Relaxed structures: Pnnm RuP2(010) on P63/mmc CuAlO2(11-20)

4 cells of RuP2(010) on 1 of CuAlO2(11-20), with [100] along [1-100]; the film is strained by −2.2% and −3.9% in the plane and +1.1% along its normal. The learned potential PET-MAD placed the film on the substrate, for up to three pairs of terminations. DFT then relaxed up to 6 Å on each side of the interface, with the rest of the substrate held and the rest of the film rigid, and the same atoms of each slab alone.

The interface (26 Al, 26 Cu, 52 O, 64 P and 32 Ru atoms), relaxed in r2SCAN+rVV10:
200
Lattice="4.9078 0 0 0 11.297 0 0 0 56" pbc="T T F"
O 3.458 0.955 7.232
O 3.457 4.684 7.237
O 1.452 6.603 7.233
O 1.451 10.332 7.239
Cu 3.478 2.82 7.302
Cu 1.434 8.467 7.304
Al 0 5.644 7.489
Al 0.001 11.294 7.49
Al 2.454 5.647 8.569
Al 2.454 11.295 8.568
O 0.875 0.986 8.722
O 0.873 4.658 8.725
O 4.035 6.635 8.722
O 4.035 10.308 8.724
Cu 0.852 2.822 8.773
Cu 4.055 8.471 8.773
O 3.286 0.959 10.101
Cu 3.289 2.823 10.112
O 3.285 4.687 10.102
O 1.622 6.607 10.101
Cu 1.621 8.473 10.111
O 1.622 10.338 10.102
Al 4.907 -0.001 10.166
Al 4.907 5.649 10.167
Al 2.454 0 11.517
O 0.822 0.966 11.549
Cu 0.823 2.824 11.549
Al 2.454 5.649 11.517
Cu 4.088 8.473 11.549
O 4.087 10.33 11.55
O 0.821 4.681 11.55
O 4.088 6.616 11.55
Al 0 0 12.96
O 3.272 0.963 12.96
Cu 3.272 2.824 12.96
O 3.272 4.686 12.96
Al 0 5.649 12.96
O 1.636 6.611 12.96
Cu 1.636 8.473 12.96
O 1.636 10.334 12.96
Al 2.454 0 14.377
O 0.818 0.963 14.377
Cu 0.818 2.824 14.377
O 0.818 4.686 14.377
Al 2.454 5.649 14.377
O 4.09 6.611 14.377
Cu 4.09 8.473 14.377
O 4.09 10.334 14.377
Al 0 0 15.793
O 3.272 0.963 15.793
Cu 3.272 2.824 15.793
O 3.272 4.686 15.793
Al 0 5.649 15.793
O 1.636 6.611 15.793
Cu 1.636 8.473 15.793
O 1.636 10.334 15.793
Al 2.454 0 17.21
O 0.818 0.963 17.21
Cu 0.818 2.824 17.21
O 0.818 4.686 17.21
Al 2.454 5.649 17.21
O 4.09 6.611 17.21
Cu 4.09 8.473 17.21
O 4.09 10.334 17.21
Al 0 0 18.627
O 3.272 0.963 18.627
Cu 3.272 2.824 18.627
O 3.272 4.686 18.627
Al 0 5.649 18.627
O 1.636 6.611 18.627
Cu 1.636 8.473 18.627
O 1.636 10.334 18.627
O 0.818 0.967 20.04
Cu 0.819 2.824 20.04
O 0.818 4.681 20.04
O 4.09 6.618 20.039
Cu 4.09 8.473 20.039
O 4.09 10.327 20.039
Al 2.454 0 20.059
Al 2.454 5.648 20.06
Al 4.905 0.001 21.443
Al 4.906 5.648 21.443
O 3.279 0.958 21.457
Cu 3.282 2.824 21.461
O 3.28 4.69 21.457
O 1.629 6.613 21.467
Cu 1.624 8.473 21.465
O 1.629 10.333 21.467
Cu 0.862 2.824 22.816
Cu 4.069 8.473 22.824
O 0.848 0.98 22.87
O 0.848 4.668 22.869
O 4.069 6.634 22.88
O 4.068 10.311 22.879
Al 2.451 5.666 22.963
Al 2.45 11.279 22.963
Al 0.013 0.009 24.176
O 3.355 0.991 24.212
O 3.356 4.656 24.212
Al 0.014 5.638 24.176
Cu 3.359 2.824 24.275
O 1.542 6.63 24.29
O 1.542 10.314 24.289
Cu 1.449 8.472 24.411
P 4.537 8.469 26.304
P 4.618 2.82 26.378
P 4.568 0.032 26.517
P 4.568 5.608 26.517
Ru 2.887 1.429 27.296
Ru 2.888 4.211 27.296
Ru 2.873 7.066 27.256
Ru 2.873 9.871 27.256
P 1.141 8.468 27.916
P 1.212 0.001 27.996
P 1.167 2.82 27.994
P 1.212 5.639 27.997
P 3.606 1.415 29.395
P 3.607 4.225 29.395
P 3.606 7.063 29.363
P 3.606 9.874 29.363
Ru 0.372 2.82 30.186
Ru 0.373 5.647 30.172
Ru 0.364 8.469 30.154
Ru 0.373 11.29 30.171
P 2.041 1.406 30.941
P 2.041 4.234 30.941
P 2.044 7.064 30.922
P 2.044 9.873 30.922
P 4.504 2.823 32.381
P 4.504 5.647 32.381
P 4.504 8.471 32.381
P 4.504 11.296 32.381
Ru 2.827 1.406 33.148
Ru 2.827 4.23 33.148
Ru 2.827 7.055 33.148
Ru 2.827 9.879 33.148
P 1.151 2.82 33.92
P 1.151 5.644 33.92
P 1.151 8.469 33.92
P 1.151 11.293 33.92
P 3.605 1.411 35.356
P 3.605 4.235 35.356
P 3.605 7.059 35.356
P 3.605 9.884 35.356
Ru 0.373 2.82 36.127
Ru 0.373 5.644 36.127
Ru 0.373 8.468 36.127
Ru 0.373 11.292 36.127
P 2.05 1.409 36.895
P 2.05 4.234 36.895
P 2.05 7.058 36.895
P 2.05 9.882 36.895
P 4.504 2.823 38.336
P 4.504 5.647 38.336
P 4.504 8.471 38.336
P 4.504 11.296 38.336
Ru 2.827 1.406 39.103
Ru 2.827 4.23 39.103
Ru 2.827 7.055 39.103
Ru 2.827 9.879 39.103
P 1.151 2.82 39.876
P 1.151 5.644 39.876
P 1.151 8.469 39.876
P 1.151 11.293 39.876
P 3.605 1.411 41.311
P 3.605 4.235 41.311
P 3.605 7.059 41.311
P 3.605 9.884 41.311
Ru 0.373 2.82 42.082
Ru 0.373 5.644 42.082
Ru 0.373 8.468 42.082
Ru 0.373 11.292 42.082
P 2.05 1.409 42.85
P 2.05 4.234 42.85
P 2.05 7.058 42.85
P 2.05 9.882 42.85
P 4.506 -0.001 44.308
P 4.506 2.823 44.308
P 4.506 5.647 44.308
P 4.506 8.472 44.308
Ru 2.833 1.409 45.047
Ru 2.833 4.234 45.047
Ru 2.833 7.058 45.047
Ru 2.833 9.882 45.047
P 1.169 2.822 45.858
P 1.169 5.646 45.858
P 1.169 8.47 45.858
P 1.169 11.294 45.858
P 3.631 1.413 47.251
P 3.631 4.237 47.251
P 3.631 7.062 47.251
P 3.631 9.886 47.251
Ru 0.402 2.82 47.949
Ru 0.402 5.645 47.949
Ru 0.402 8.469 47.949
Ru 0.402 11.293 47.949
P 2.111 1.418 48.817
P 2.111 4.242 48.817
P 2.111 7.066 48.817
P 2.111 9.89 48.817

The strained slab of Pnnm RuP2(010) alone (64 P and 32 Ru atoms), relaxed in r2SCAN+rVV10:
96
Lattice="4.9078 0 0 0 11.297 0 0 0 35.84" pbc="T T F"
P 4.558 2.818 6.647
P 4.558 5.642 6.647
P 4.558 8.467 6.647
P 4.558 11.291 6.647
Ru 2.876 1.405 7.61
Ru 2.876 4.23 7.61
Ru 2.876 7.054 7.61
Ru 2.876 9.878 7.61
P 1.143 2.818 8.25
P 1.143 5.642 8.25
P 1.143 8.466 8.25
P 1.143 11.291 8.25
P 3.594 1.405 9.692
P 3.594 4.23 9.692
P 3.594 7.054 9.692
P 3.594 9.878 9.692
Ru 0.355 2.818 10.478
Ru 0.355 5.642 10.478
Ru 0.355 8.466 10.478
Ru 0.355 11.29 10.478
P 2.026 1.405 11.237
P 2.026 4.229 11.237
P 2.026 7.054 11.237
P 2.026 9.878 11.237
P 4.493 2.82 12.686
P 4.493 5.645 12.686
P 4.493 8.469 12.686
P 4.493 11.293 12.686
Ru 2.817 1.404 13.453
Ru 2.817 4.228 13.453
Ru 2.817 7.052 13.453
Ru 2.817 9.877 13.453
P 1.14 2.818 14.225
P 1.14 5.642 14.225
P 1.14 8.466 14.225
P 1.14 11.291 14.225
P 3.594 1.409 15.661
P 3.594 4.233 15.661
P 3.594 7.057 15.661
P 3.594 9.881 15.661
Ru 0.362 2.817 16.432
Ru 0.362 5.641 16.432
Ru 0.362 8.466 16.432
Ru 0.362 11.29 16.432
P 2.04 1.407 17.2
P 2.04 4.231 17.2
P 2.04 7.056 17.2
P 2.04 9.88 17.2
P 4.493 2.82 18.641
P 4.493 5.645 18.641
P 4.493 8.469 18.641
P 4.493 11.293 18.641
Ru 2.817 1.404 19.408
Ru 2.817 4.228 19.408
Ru 2.817 7.052 19.408
Ru 2.817 9.877 19.408
P 1.14 2.818 20.181
P 1.14 5.642 20.181
P 1.14 8.466 20.181
P 1.14 11.291 20.181
P 3.594 1.409 21.616
P 3.594 4.233 21.616
P 3.594 7.057 21.616
P 3.594 9.881 21.616
Ru 0.362 2.817 22.387
Ru 0.362 5.641 22.387
Ru 0.362 8.466 22.387
Ru 0.362 11.29 22.387
P 2.04 1.407 23.155
P 2.04 4.231 23.155
P 2.04 7.056 23.155
P 2.04 9.88 23.155
P 4.495 2.821 24.613
P 4.495 5.645 24.613
P 4.495 8.469 24.613
P 4.495 11.293 24.613
Ru 2.822 1.407 25.352
Ru 2.822 4.231 25.352
Ru 2.822 7.055 25.352
Ru 2.822 9.88 25.352
P 1.159 2.819 26.163
P 1.159 5.644 26.163
P 1.159 8.468 26.163
P 1.159 11.292 26.163
P 3.62 1.411 27.556
P 3.62 4.235 27.556
P 3.62 7.059 27.556
P 3.62 9.883 27.556
Ru 0.391 2.818 28.254
Ru 0.391 5.642 28.254
Ru 0.391 8.466 28.254
Ru 0.391 11.291 28.254
P 2.101 1.415 29.122
P 2.101 4.239 29.122
P 2.101 7.064 29.122
P 2.101 9.888 29.122
